Relaxed crystal structures

YNi2Si (Pnma), relaxed in r2SCAN:
{"group": "Pnma", "cell": {"a": 7.041, "b": 6.313, "c": 5.413}, "sites": [["Y", "4c", 0.0319, 0.25, 0.1513], ["Ni", "8d", 0.1687, 0.0581, 0.5894], ["Si", "4c", 0.3748, 0.25, 0.8483]]}

Y3Ni8 (P-4m2), relaxed in r2SCAN:
{"group": "P-4m2", "cell": {"a": 4.897, "c": 7.117}, "sites": [["Y", "1c", 0.5, 0.5, 0.5], ["Y", "2g", 0, 0.5, 0.2004], ["Ni", "4j", 0.2515, 0, 0.3806], ["Ni", "4k", 0.2515, 0.5, 0.8634]]}

Y3Ni2Si3 (Cmcm), relaxed in r2SCAN:
{"group": "Cmcm", "cell": {"a": 4.139, "b": 10.145, "c": 13.885}, "sites": [["Y", "8f", 0, 0.4096, 0.1091], ["Y", "4c", 0, 0.1282, 0.25], ["Ni", "8f", 0, 0.7012, 0.096], ["Si", "8f", 0, 0.1207, 0.0381], ["Si", "4c", 0, 0.826, 0.25]]}

Y5Ni2Si7 (Amm2), relaxed in r2SCAN:
{"group": "Amm2", "cell": {"a": 4.026, "b": 19.69, "c": 6.875}, "sites": [["Y", "2a", 0, 0, 0.655], ["Y", "4d", 0, 0.1996, 0.6674], ["Y", "4d", 0, 0.3971, 0.6671], ["Si", "4e", 0.5, 0.2039, -0.004], ["Si", "4e", 0.5, 0.3963, -0.003], ["Si", "2b", 0.5, 0, 0.3202], ["Ni", "4e", 0.5, 0.1988, 0.3236], ["Si", "4e", 0.5, 0.4069, 0.343]]}
